Relaxed structures from a DFT study of Zr on N's site in free-standing monolayer ZrNCl (β)

They can include metastable forms and reference structures, such as a clean host or a free molecule. Learned potentials proposed many of the starting structures, and made any amorphous part.

A slab (Cl54N53Zr55, charge +2, net moment 1 μB), relaxed in r2SCAN+rVV10:
162
Lattice="16.2167 9.3627 0 -16.2167 9.3627 0 0 0 22" pbc="T T F"
Cl -0.312 2.007 7.519
Cl -12.302 11.369 7.519
Cl 1.802 5.429 7.737
Cl 1.802 17.4 7.66
Cl -5.411 5.195 7.943
Cl -1.813 5.195 7.877
Cl 5.417 5.195 7.877
Cl -3.606 8.318 7.936
Cl -0.014 8.323 7.933
Cl 3.617 8.323 7.933
Cl 7.209 8.318 7.936
Cl 1.802 11.458 7.949
Cl -7.203 14.557 7.943
Cl -9.043 5.228 7.963
Cl -7.246 8.325 7.953
Cl 10.849 8.325 7.953
Cl -10.913 8.356 8.002
Cl -9.009 11.426 7.958
Cl -5.411 11.447 7.951
Cl 9.014 11.447 7.951
Cl 12.612 11.426 7.957
Cl -1.795 11.456 7.952
Cl 5.398 11.456 7.952
Cl -3.571 14.591 7.963
Cl 0.008 14.602 7.986
Cl 3.596 14.602 7.986
Cl -1.7 17.719 8.002
Zr -14.416 10.379 8.615
N 1.802 3.068 9.344
Zr 0.026 4.148 9.523
Zr 3.577 4.148 9.521
Zr -3.59 4.145 9.716
Zr -7.206 4.159 9.737
Zr -5.41 7.278 9.724
Zr -1.799 7.268 9.706
Zr 1.802 7.27 9.669
Zr 5.402 7.268 9.706
Zr 9.013 7.278 9.724
Zr -7.227 10.398 9.734
Zr -3.606 10.403 9.729
Zr -0.001 10.407 9.722
Zr 3.604 10.407 9.722
Zr 7.209 10.404 9.729
Zr 10.83 10.398 9.734
Zr -9.024 13.508 9.717
Zr -5.407 13.522 9.737
Zr -1.79 13.546 9.744
Zr 1.802 13.549 9.742
Zr 5.393 13.546 9.744
Zr -1.728 1.052 9.75
Zr -9.026 7.289 9.754
Zr -12.651 7.377 9.795
Zr -10.885 10.414 9.751
Zr -3.587 16.652 9.754
Zr 0.038 16.74 9.795
N -1.731 3.116 10.147
N 5.334 3.116 10.147
N 0.32 0.3 10.217
N -5.386 3.12 10.193
N 0.022 6.143 10.15
N 3.581 6.143 10.15
N -7.216 6.244 10.196
N -3.59 6.23 10.167
N 7.193 6.23 10.167
N -10.865 6.289 10.217
N -1.799 9.341 10.181
N 1.802 9.337 10.171
N 5.403 9.341 10.181
N -9.063 9.374 10.205
N -5.414 9.359 10.186
N 9.017 9.359 10.186
N 12.667 9.374 10.205
N -12.934 9.663 10.218
N -7.227 12.483 10.193
N -3.597 12.49 10.196
N 0.009 12.494 10.198
N 3.594 12.494 10.198
N 7.201 12.49 10.196
N -5.397 15.607 10.196
N -1.748 15.652 10.216
N 1.802 15.67 10.219
Zr 1.801 1.912 11.082
N -1.76 1.02 11.916
N 0.32 3.866 11.883
N 3.284 3.866 11.885
N -7.189 4.15 11.9
N -3.528 4.131 11.871
N 7.131 4.131 11.871
N -1.74 7.23 11.86
N 1.802 7.232 11.851
N 5.343 7.23 11.86
N -9.005 7.278 11.912
N -5.38 7.263 11.886
N 8.984 7.263 11.886
N -12.612 7.361 11.92
N -10.853 10.383 11.917
N -7.217 10.39 11.895
N -3.594 10.391 11.891
N 0.008 10.402 11.881
N 3.596 10.403 11.881
N 7.197 10.391 11.891
N 10.82 10.39 11.895
N -5.425 13.513 11.9
N -1.801 13.54 11.904
N 5.405 13.54 11.904
N 1.802 13.569 11.902
N -3.608 16.64 11.912
N -0.001 16.723 11.919
Zr -5.375 3.112 12.348
Zr -1.707 3.088 12.308
Zr 5.311 3.088 12.308
Zr -3.574 6.218 12.323
Zr 0.04 6.159 12.267
Zr 3.563 6.159 12.267
Zr 7.178 6.218 12.323
Zr -1.785 9.343 12.336
Zr 1.802 9.348 12.331
Zr 5.389 9.343 12.336
Zr -5.396 9.351 12.348
Zr 9 9.351 12.348
Zr -7.238 12.474 12.348
Zr -10.802 6.247 12.373
Zr -7.189 6.23 12.357
Zr 10.793 6.23 12.357
Zr -9.003 9.357 12.366
Zr 12.606 9.357 12.366
Zr -3.61 12.477 12.356
Zr 0.002 12.49 12.355
Zr 3.602 12.49 12.356
Zr 7.213 12.477 12.356
Zr -1.811 15.61 12.373
Zr 1.802 15.635 12.38
Zr -12.564 9.346 12.527
Zr 16.168 9.345 12.527
Zr 1.803 3.272 13.41
Cl -3.567 2.081 14.125
Cl -1.667 5.125 14.077
Cl 5.271 5.125 14.078
Cl -5.346 5.181 14.127
Cl 8.95 5.181 14.127
Cl -7.185 8.311 14.142
Cl -3.556 8.28 14.118
Cl 0.008 8.295 14.091
Cl 3.595 8.295 14.092
Cl 7.159 8.28 14.118
Cl 10.788 8.311 14.142
Cl -9.046 11.444 14.125
Cl -5.414 11.428 14.135
Cl -1.79 11.434 14.131
Cl 1.802 11.444 14.128
Cl 5.394 11.434 14.131
Cl 9.017 11.427 14.135
Cl -3.617 14.555 14.147
Cl 0.006 14.601 14.148
Cl 3.597 14.601 14.148
Cl 7.22 14.554 14.147
Cl -10.765 8.299 14.223
Cl 14.369 8.299 14.223
Cl -14.415 8.359 14.222
Cl 1.801 5.545 14.417
Cl -0.133 1.97 14.48
Cl -12.48 11.332 14.481

A slab (Cl54N53Zr55, net moment 1 μB), relaxed in r2SCAN+rVV10:
162
Lattice="16.2167 9.3627 0 -16.2167 9.3627 0 0 0 22" pbc="T T F"
Cl -0.327 1.963 7.496
Cl -12.285 11.326 7.496
Cl 1.802 5.499 7.699
Cl 1.802 17.41 7.681
Cl -5.421 5.199 7.937
Cl -1.825 5.197 7.873
Cl 5.429 5.198 7.873
Cl -3.604 8.329 7.931
Cl 7.208 8.329 7.931
Cl -0.022 8.364 7.923
Cl 3.627 8.364 7.923
Cl -8.983 11.42 7.941
Cl 12.587 11.42 7.941
Cl -5.397 11.452 7.95
Cl 9.001 11.452 7.95
Cl -7.192 14.562 7.937
Cl -9.045 5.232 7.965
Cl -10.899 8.341 8.007
Cl -7.237 8.324 7.951
Cl 10.841 8.324 7.952
Cl -1.793 11.471 7.958
Cl 1.802 11.479 7.952
Cl 5.397 11.471 7.958
Cl -3.568 14.595 7.965
Cl 0.007 14.604 7.996
Cl 3.597 14.604 7.995
Cl -1.714 17.704 8.007
Zr 1.802 1.056 8.617
N 1.802 3.132 9.264
Zr 0.028 4.15 9.547
Zr 3.576 4.15 9.547
Zr -3.595 4.144 9.72
Zr -5.402 7.282 9.739
Zr -1.792 7.273 9.716
Zr 1.802 7.284 9.661
Zr 5.396 7.274 9.716
Zr 9.006 7.282 9.739
Zr -7.221 10.401 9.747
Zr -3.597 10.406 9.749
Zr 0.005 10.419 9.743
Zr 3.599 10.419 9.743
Zr 7.202 10.406 9.749
Zr 10.825 10.401 9.747
Zr -9.018 13.507 9.72
Zr -1.734 1.048 9.758
Zr -7.213 4.164 9.756
Zr -9.024 7.29 9.775
Zr 12.629 7.29 9.775
Zr -12.655 7.399 9.832
Zr -10.879 10.411 9.757
Zr -5.4 13.527 9.756
Zr -1.787 13.56 9.772
Zr 1.802 13.562 9.769
Zr 5.391 13.56 9.772
Zr 0.042 16.762 9.832
N -1.757 3.101 10.129
N 5.361 3.102 10.129
N 0.024 6.177 10.128
N 3.581 6.176 10.128
N 0.306 0.299 10.237
N -5.399 3.125 10.194
N -7.208 6.248 10.203
N -3.59 6.228 10.164
N 7.193 6.228 10.164
N 10.812 6.249 10.203
N -10.867 6.301 10.234
N 1.802 9.349 10.176
N -9.049 9.37 10.208
N -5.41 9.365 10.19
N -1.79 9.352 10.188
N 5.395 9.353 10.188
N 9.015 9.364 10.191
N 12.653 9.37 10.209
N -12.918 9.661 10.237
N -7.213 12.487 10.194
N -3.592 12.491 10.207
N 0.007 12.508 10.213
N 3.598 12.507 10.213
N 7.195 12.491 10.207
N -1.745 15.662 10.234
N 1.802 15.677 10.235
Zr 1.803 1.933 11.046
N 0.29 3.879 11.821
N 3.315 3.88 11.821
N 1.802 7.24 11.85
N -1.775 1.024 11.925
N -3.538 4.141 11.874
N 7.141 4.141 11.874
N -7.186 4.153 11.917
N -1.731 7.225 11.867
N 5.336 7.225 11.867
N -8.999 7.289 11.932
N -5.381 7.265 11.899
N 8.986 7.266 11.899
N 12.603 7.289 11.932
N -10.837 10.385 11.925
N -7.202 10.392 11.907
N -3.587 10.4 11.909
N 0.005 10.405 11.902
N 3.6 10.406 11.902
N 7.19 10.4 11.909
N 10.806 10.391 11.907
N -5.426 13.515 11.917
N -1.794 13.544 11.93
N 5.398 13.544 11.93
N 1.801 13.586 11.928
N -12.606 7.367 11.95
N -0.006 16.729 11.95
Zr 0.057 6.132 12.249
Zr 3.547 6.133 12.249
Zr -5.374 3.114 12.348
Zr -1.705 3.098 12.287
Zr 5.31 3.097 12.287
Zr -3.565 6.222 12.318
Zr 7.17 6.222 12.318
Zr -1.779 9.335 12.341
Zr 1.802 9.343 12.335
Zr 5.383 9.335 12.341
Zr -7.238 12.478 12.348
Zr -7.188 6.234 12.362
Zr 10.792 6.234 12.362
Zr -10.805 6.261 12.385
Zr -8.995 9.366 12.37
Zr -5.387 9.353 12.351
Zr 8.991 9.353 12.351
Zr 12.6 9.366 12.37
Zr -3.604 12.484 12.365
Zr 0.007 12.495 12.368
Zr 3.597 12.495 12.368
Zr 7.209 12.484 12.365
Zr -1.808 15.623 12.386
Zr 1.802 15.657 12.394
Zr -0.053 0.03 12.523
Zr -12.56 9.393 12.523
Zr 1.802 3.109 13.348
Cl -3.583 2.09 14.141
Cl -1.67 5.124 14.076
Cl 5.274 5.124 14.076
Cl -5.344 5.186 14.144
Cl 8.948 5.186 14.145
Cl -3.551 8.28 14.14
Cl 0.015 8.293 14.11
Cl 3.59 8.293 14.11
Cl 7.156 8.28 14.14
Cl -9.029 11.453 14.141
Cl -8.992 5.198 14.175
Cl -10.754 8.314 14.241
Cl -7.174 8.317 14.164
Cl 10.778 8.317 14.163
Cl 14.359 8.314 14.241
Cl -14.415 8.387 14.237
Cl -5.408 11.431 14.157
Cl -1.79 11.436 14.157
Cl 1.802 11.448 14.157
Cl 5.394 11.436 14.157
Cl 9.013 11.431 14.157
Cl -3.621 14.561 14.175
Cl 0.004 14.607 14.181
Cl 3.6 14.607 14.181
Cl 1.802 5.459 14.361
Cl -0.177 1.979 14.504
Cl -12.434 11.342 14.504

A slab (Cl54N53Zr55, net moment 1 μB), relaxed in r2SCAN+rVV10:
162
Lattice="16.2167 9.3627 0 -16.2167 9.3627 0 0 0 22" pbc="T T F"
Cl -0.091 2.137 7.723
Cl 3.686 2.136 7.724
Cl 1.798 17.575 7.727
Cl -3.55 2.053 7.828
Cl -9.013 5.224 7.776
Cl -5.375 5.18 7.775
Cl -1.752 5.161 7.837
Cl 5.346 5.16 7.837
Cl 8.969 5.179 7.775
Cl -7.228 8.31 7.776
Cl -3.596 8.309 7.762
Cl 0.014 8.315 7.779
Cl 3.58 8.315 7.779
Cl 7.191 8.309 7.762
Cl 10.822 8.31 7.776
Cl -9.073 11.416 7.828
Cl -5.432 11.437 7.764
Cl 9.026 11.437 7.764
Cl -1.802 11.471 7.763
Cl 1.797 11.493 7.77
Cl 5.396 11.47 7.763
Cl -3.61 14.586 7.776
Cl 0.003 14.631 7.827
Cl 3.592 14.631 7.827
Cl 1.797 5.042 7.909
Cl -10.945 8.399 7.899
Cl 14.54 8.399 7.899
Zr 1.797 1.053 9.086
Zr -3.588 4.15 9.603
Zr 7.182 4.149 9.603
Zr -8.985 7.266 9.613
Zr -5.385 7.269 9.575
Zr -1.798 7.294 9.585
Zr 1.797 7.302 9.627
Zr 5.392 7.293 9.585
Zr 8.979 7.268 9.575
Zr 12.579 7.266 9.613
Zr -7.214 10.385 9.583
Zr -3.607 10.404 9.56
Zr -0.003 10.43 9.572
Zr 3.598 10.43 9.572
Zr 7.201 10.403 9.561
Zr 10.809 10.385 9.583
Zr -5.435 13.509 9.573
Zr -1.82 13.537 9.581
Zr 1.797 13.542 9.6
Zr 5.414 13.537 9.581
Zr 9.029 13.509 9.573
Zr -1.788 1.041 9.708
Zr 0.037 4.163 9.729
Zr 3.558 4.163 9.729
Zr -12.624 7.303 9.704
Zr -10.834 10.404 9.708
Zr 0.002 16.666 9.704
N -7.173 6.22 10.031
N -3.586 6.224 10.039
N 7.181 6.224 10.039
N 10.768 6.22 10.031
N -5.401 9.35 10.019
N 8.995 9.35 10.019
N -1.798 9.386 10.018
N 1.797 9.411 10.027
N 5.392 9.386 10.018
N -7.235 12.465 10.038
N -3.623 12.485 10.018
N -0.007 12.518 10.036
N 3.601 12.518 10.037
N 7.218 12.485 10.018
N 10.829 12.465 10.038
N -1.778 3.104 10.104
N 5.373 3.104 10.104
N -10.789 6.252 10.059
N -0.009 6.278 10.056
N 3.603 6.278 10.055
N -9.004 9.334 10.059
N 12.599 9.334 10.059
N -1.834 15.615 10.059
N 1.797 15.636 10.102
N 1.797 2.802 10.338
N -16.009 9.48 10.301
N -12.83 9.48 10.301
N -5.38 7.275 11.744
N 8.974 7.275 11.744
N -3.61 10.406 11.73
N -0.019 10.441 11.741
N 3.614 10.44 11.741
N 7.204 10.406 11.731
N -5.431 13.501 11.742
N 9.026 13.501 11.742
N -3.618 4.165 11.771
N 7.212 4.165 11.771
N -0.129 4.284 11.846
N 3.723 4.284 11.846
N -8.939 7.234 11.783
N -1.817 7.324 11.755
N 5.411 7.324 11.755
N 1.797 7.401 11.781
N -10.646 10.406 11.827
N -7.172 10.39 11.752
N 10.767 10.39 11.752
N 14.242 10.405 11.826
N -1.836 13.499 11.751
N 1.797 13.522 11.768
N 5.431 13.499 11.751
N -0.074 16.498 11.826
N 3.667 16.497 11.826
N -3.684 16.596 11.783
Zr -14.419 10.386 11.891
Zr -7.155 6.21 12.21
Zr 10.749 6.21 12.21
Zr -3.59 6.251 12.213
Zr 7.184 6.25 12.213
Zr -0.003 6.351 12.234
Zr 3.597 6.351 12.234
Zr -8.905 9.315 12.247
Zr -5.379 9.35 12.197
Zr 8.973 9.35 12.197
Zr 12.499 9.315 12.247
Zr -1.809 9.393 12.196
Zr 1.797 9.44 12.206
Zr 5.404 9.393 12.196
Zr -7.213 12.468 12.211
Zr -3.634 12.466 12.196
Zr -0.018 12.495 12.21
Zr 3.613 12.494 12.21
Zr 7.228 12.465 12.197
Zr 10.807 12.468 12.211
Zr -1.9 15.536 12.248
Zr 5.494 15.536 12.248
Zr -1.849 3.139 12.254
Zr -10.773 12.501 12.254
Zr 1.797 15.565 12.252
Zr 1.797 3.683 12.395
Zr -12.141 9.089 12.419
Zr 15.735 9.089 12.42
Cl 0.142 1.995 13.864
Cl 3.453 1.993 13.863
Cl -14.419 8.469 13.881
Cl -5.4 5.193 14.02
Cl 8.995 5.193 14.02
Cl -7.128 8.304 14.032
Cl -3.601 8.341 14.013
Cl 7.196 8.341 14.013
Cl 10.723 8.303 14.032
Cl -0.031 8.406 14.026
Cl 3.626 8.406 14.026
Cl -5.402 11.429 14.011
Cl -1.825 11.449 14.011
Cl 5.419 11.448 14.011
Cl 8.997 11.428 14.011
Cl 1.797 11.468 14.021
Cl -3.665 14.5 14.031
Cl 7.259 14.5 14.031
Cl -1.845 5.239 14.068
Cl 5.439 5.239 14.068
Cl -8.965 11.445 14.066
Cl 12.56 11.445 14.065
Cl -0.02 14.524 14.064
Cl 3.615 14.524 14.064
Cl 1.797 5.478 14.252
Cl -10.583 8.182 14.275
Cl -2.039 17.545 14.277

A slab (Cl54N53Zr55, charge +1), relaxed in r2SCAN+rVV10:
162
Lattice="16.2167 9.3627 0 -16.2167 9.3627 0 0 0 22" pbc="T T F"
Cl -0.331 1.972 7.507
Cl -12.284 11.333 7.508
Cl 1.803 5.494 7.707
Cl 1.803 17.413 7.682
Cl -5.42 5.2 7.938
Cl -1.825 5.199 7.874
Cl 5.43 5.199 7.873
Cl -3.603 8.33 7.935
Cl 7.208 8.33 7.935
Cl -0.02 8.362 7.924
Cl 3.626 8.362 7.924
Cl -8.982 11.421 7.944
Cl 12.587 11.421 7.944
Cl -7.192 14.563 7.938
Cl -9.043 5.232 7.968
Cl -10.897 8.343 8.006
Cl -7.235 8.324 7.952
Cl 10.84 8.324 7.952
Cl -5.396 11.452 7.951
Cl -1.791 11.47 7.958
Cl 1.803 11.479 7.954
Cl 5.397 11.47 7.958
Cl 9.001 11.452 7.951
Cl -3.568 14.595 7.967
Cl 0.009 14.606 7.995
Cl 3.597 14.606 7.996
Cl -1.714 17.706 8.006
Zr 1.799 1.058 8.611
N 1.801 3.135 9.264
Zr 0.026 4.148 9.537
Zr 3.578 4.147 9.536
Zr -1.735 1.051 9.749
Zr -3.596 4.147 9.712
Zr -7.211 4.163 9.746
Zr -5.403 7.282 9.73
Zr -1.789 7.272 9.708
Zr 1.803 7.284 9.655
Zr 5.394 7.271 9.708
Zr 9.009 7.281 9.73
Zr -10.877 10.413 9.749
Zr -7.218 10.4 9.738
Zr -3.596 10.409 9.739
Zr 0.003 10.418 9.733
Zr 3.602 10.418 9.733
Zr 7.202 10.409 9.739
Zr 10.823 10.4 9.737
Zr -9.016 13.509 9.712
Zr -5.401 13.526 9.746
Zr -9.023 7.293 9.765
Zr 12.628 7.293 9.765
Zr -12.653 7.4 9.822
Zr -1.784 13.558 9.761
Zr 1.803 13.565 9.759
Zr 5.389 13.559 9.761
Zr 0.042 16.762 9.821
N -1.764 3.101 10.13
N 5.369 3.101 10.13
N 0.03 6.171 10.129
N 3.575 6.17 10.128
N 0.308 0.297 10.238
N -5.395 3.122 10.192
N -7.212 6.247 10.201
N -3.588 6.235 10.163
N 7.193 6.235 10.163
N 10.817 6.247 10.201
N -10.861 6.298 10.231
N -1.794 9.348 10.187
N 5.4 9.348 10.187
N -9.048 9.375 10.207
N -5.403 9.363 10.189
N 1.803 9.356 10.174
N 9.009 9.363 10.189
N 12.653 9.375 10.206
N -12.918 9.658 10.241
N -7.217 12.485 10.192
N -3.591 12.497 10.205
N 0.013 12.505 10.211
N 3.593 12.505 10.212
N 7.196 12.497 10.205
N -1.75 15.66 10.23
N 1.803 15.683 10.232
Zr 1.805 1.933 11.044
N 0.29 3.88 11.819
N 3.314 3.879 11.819
N 1.803 7.236 11.844
N -3.538 4.138 11.868
N 7.143 4.137 11.867
N -7.192 4.155 11.908
N -1.734 7.228 11.86
N 5.339 7.228 11.86
N -8.998 7.283 11.923
N -5.376 7.268 11.891
N 8.982 7.268 11.89
N 12.604 7.283 11.923
N -12.61 7.368 11.942
N -10.829 10.388 11.918
N -7.204 10.395 11.899
N -3.586 10.396 11.901
N 0.01 10.408 11.893
N 3.596 10.408 11.893
N 7.191 10.396 11.901
N 10.81 10.395 11.899
N 14.435 10.388 11.917
N -5.42 13.517 11.908
N -1.798 13.548 11.92
N 5.403 13.548 11.92
N 1.803 13.58 11.919
N -0.001 16.732 11.941
Zr -5.377 3.117 12.348
Zr -1.706 3.098 12.289
Zr 5.311 3.097 12.289
Zr 0.057 6.132 12.251
Zr 3.549 6.132 12.25
Zr -3.565 6.22 12.319
Zr 7.17 6.22 12.318
Zr -1.775 9.338 12.341
Zr 1.803 9.342 12.335
Zr 5.381 9.338 12.341
Zr -7.235 12.479 12.348
Zr -7.185 6.235 12.361
Zr 10.79 6.235 12.361
Zr -10.805 6.262 12.385
Zr -8.992 9.363 12.371
Zr -5.388 9.355 12.35
Zr 8.993 9.355 12.35
Zr 12.598 9.363 12.37
Zr -3.603 12.482 12.364
Zr 0.005 12.497 12.368
Zr 3.6 12.497 12.368
Zr 7.209 12.482 12.364
Zr -1.806 15.625 12.384
Zr 1.803 15.654 12.394
Zr -12.552 9.391 12.523
Zr 16.158 9.392 12.522
Zr 1.804 3.114 13.35
Cl -3.586 2.09 14.13
Cl -1.673 5.127 14.069
Cl 5.278 5.127 14.069
Cl -5.346 5.187 14.134
Cl 8.952 5.187 14.134
Cl -3.551 8.282 14.126
Cl 0.015 8.293 14.099
Cl 3.591 8.293 14.099
Cl 7.157 8.282 14.126
Cl -5.407 11.433 14.145
Cl -1.789 11.436 14.146
Cl 1.803 11.447 14.144
Cl 5.394 11.436 14.146
Cl 9.012 11.432 14.145
Cl -9.024 11.452 14.13
Cl -8.991 5.197 14.161
Cl -10.748 8.311 14.234
Cl -7.173 8.317 14.153
Cl 10.778 8.317 14.153
Cl 14.354 8.311 14.233
Cl -14.414 8.383 14.221
Cl -3.62 14.56 14.161
Cl 0.004 14.605 14.169
Cl 3.601 14.604 14.17
Cl 1.803 5.464 14.352
Cl -0.179 1.979 14.492
Cl -12.431 11.341 14.493

A slab (Cl54N53Zr55, charge +2, net moment 1 μB), relaxed in HSE06:
162
Lattice="16.2183 9.3637 0 -16.2183 9.3637 0 0 0 22" pbc="T T F"
Cl -0.315 1.977 7.526
Cl -12.302 11.34 7.526
Cl 1.802 17.406 7.676
Cl 1.801 5.446 7.764
Cl -1.805 5.192 7.901
Cl 5.409 5.193 7.9
Cl -9.044 5.23 7.982
Cl -5.41 5.198 7.961
Cl -7.248 8.327 7.971
Cl -3.605 8.32 7.955
Cl -0.015 8.325 7.955
Cl 3.619 8.326 7.955
Cl 7.21 8.321 7.955
Cl 10.852 8.327 7.971
Cl -10.918 8.354 8.024
Cl -9.01 11.43 7.975
Cl 12.614 11.43 7.976
Cl -5.412 11.45 7.97
Cl -1.795 11.458 7.972
Cl 1.802 11.46 7.968
Cl 5.399 11.458 7.971
Cl 9.016 11.45 7.97
Cl -7.204 14.562 7.961
Cl -3.57 14.594 7.982
Cl 0.009 14.603 8.005
Cl 3.594 14.603 8.005
Cl -1.696 17.718 8.024
Zr -14.418 10.384 8.628
N 1.802 3.07 9.332
Zr 3.572 4.149 9.549
Zr 0.032 4.149 9.551
Zr -3.589 4.147 9.731
Zr -5.41 7.281 9.739
Zr -1.799 7.271 9.723
Zr 1.802 7.275 9.685
Zr 5.403 7.271 9.722
Zr 9.014 7.281 9.739
Zr -7.23 10.401 9.748
Zr -3.607 10.406 9.745
Zr -0.001 10.41 9.739
Zr 3.605 10.41 9.738
Zr 7.211 10.406 9.745
Zr 10.833 10.401 9.748
Zr -9.026 13.511 9.73
Zr -1.725 1.054 9.762
Zr -7.206 4.161 9.753
Zr -9.027 7.291 9.769
Zr 12.63 7.291 9.769
Zr -12.653 7.374 9.808
Zr -10.89 10.418 9.761
Zr -5.409 13.525 9.752
Zr -1.791 13.548 9.76
Zr 1.802 13.549 9.757
Zr 5.394 13.548 9.76
Zr 0.038 16.737 9.809
N 0.32 0.304 10.231
N -5.385 3.123 10.201
N -1.731 3.115 10.154
N 5.334 3.115 10.153
N 0.023 6.148 10.163
N 3.581 6.148 10.163
N -7.216 6.246 10.203
N -3.589 6.232 10.175
N 7.193 6.232 10.174
N 10.82 6.246 10.203
N -10.866 6.289 10.224
N -1.8 9.344 10.191
N 1.802 9.342 10.18
N 5.404 9.344 10.19
N -9.066 9.376 10.212
N -5.415 9.361 10.194
N 9.019 9.361 10.194
N 12.669 9.376 10.212
N -12.934 9.668 10.231
N -7.23 12.486 10.2
N -3.599 12.493 10.204
N 0.009 12.497 10.207
N 3.595 12.497 10.206
N 7.203 12.493 10.204
N -1.749 15.653 10.224
N 1.802 15.672 10.227
Zr 1.801 1.926 11.079
N -1.76 1.022 11.916
N 0.322 3.862 11.876
N 3.282 3.862 11.875
N -3.527 4.134 11.87
N 7.13 4.134 11.868
N -7.188 4.153 11.898
N -1.741 7.234 11.861
N 1.802 7.237 11.853
N 5.345 7.234 11.86
N -9.007 7.28 11.91
N -5.381 7.266 11.884
N 8.985 7.266 11.884
N 12.61 7.28 11.91
N -12.613 7.363 11.917
N -10.855 10.386 11.915
N -7.219 10.394 11.892
N -3.596 10.394 11.89
N 0.007 10.406 11.881
N 3.597 10.406 11.881
N 7.199 10.394 11.89
N 10.823 10.393 11.893
N -5.427 13.516 11.898
N -1.802 13.543 11.903
N 5.406 13.543 11.903
N 1.802 13.572 11.901
N -0.001 16.726 11.917
Zr -5.375 3.114 12.339
Zr -1.707 3.088 12.298
Zr 5.311 3.088 12.297
Zr -7.19 6.233 12.347
Zr -3.575 6.221 12.313
Zr 0.04 6.17 12.261
Zr 3.564 6.171 12.261
Zr 7.179 6.221 12.313
Zr 10.794 6.233 12.347
Zr -1.786 9.347 12.329
Zr 5.39 9.347 12.329
Zr -5.398 9.354 12.338
Zr 1.802 9.354 12.324
Zr 9.002 9.354 12.338
Zr -7.24 12.478 12.339
Zr -3.611 12.48 12.347
Zr 0.001 12.493 12.347
Zr 3.603 12.493 12.347
Zr 7.215 12.48 12.347
Zr -10.803 6.249 12.363
Zr -9.004 9.36 12.355
Zr 12.608 9.36 12.356
Zr -1.812 15.612 12.364
Zr 1.802 15.637 12.372
Zr -12.563 9.349 12.513
Zr 16.167 9.348 12.513
Zr 1.804 3.271 13.405
Cl -3.565 2.083 14.112
Cl -1.657 5.122 14.063
Cl 5.26 5.122 14.062
Cl -8.997 5.195 14.134
Cl -5.344 5.184 14.114
Cl 8.948 5.183 14.114
Cl -7.186 8.315 14.128
Cl -3.556 8.282 14.106
Cl 0.009 8.299 14.081
Cl 3.595 8.299 14.081
Cl 7.16 8.281 14.106
Cl 10.79 8.314 14.128
Cl -9.049 11.448 14.111
Cl -5.416 11.431 14.122
Cl -1.792 11.438 14.119
Cl 1.802 11.449 14.117
Cl 5.395 11.438 14.119
Cl 9.019 11.43 14.122
Cl -3.618 14.558 14.134
Cl 0.006 14.607 14.135
Cl 3.598 14.607 14.135
Cl -10.769 8.305 14.208
Cl 14.373 8.304 14.208
Cl -14.416 8.366 14.203
Cl 1.801 5.542 14.409
Cl -0.125 1.972 14.473
Cl -12.49 11.334 14.474
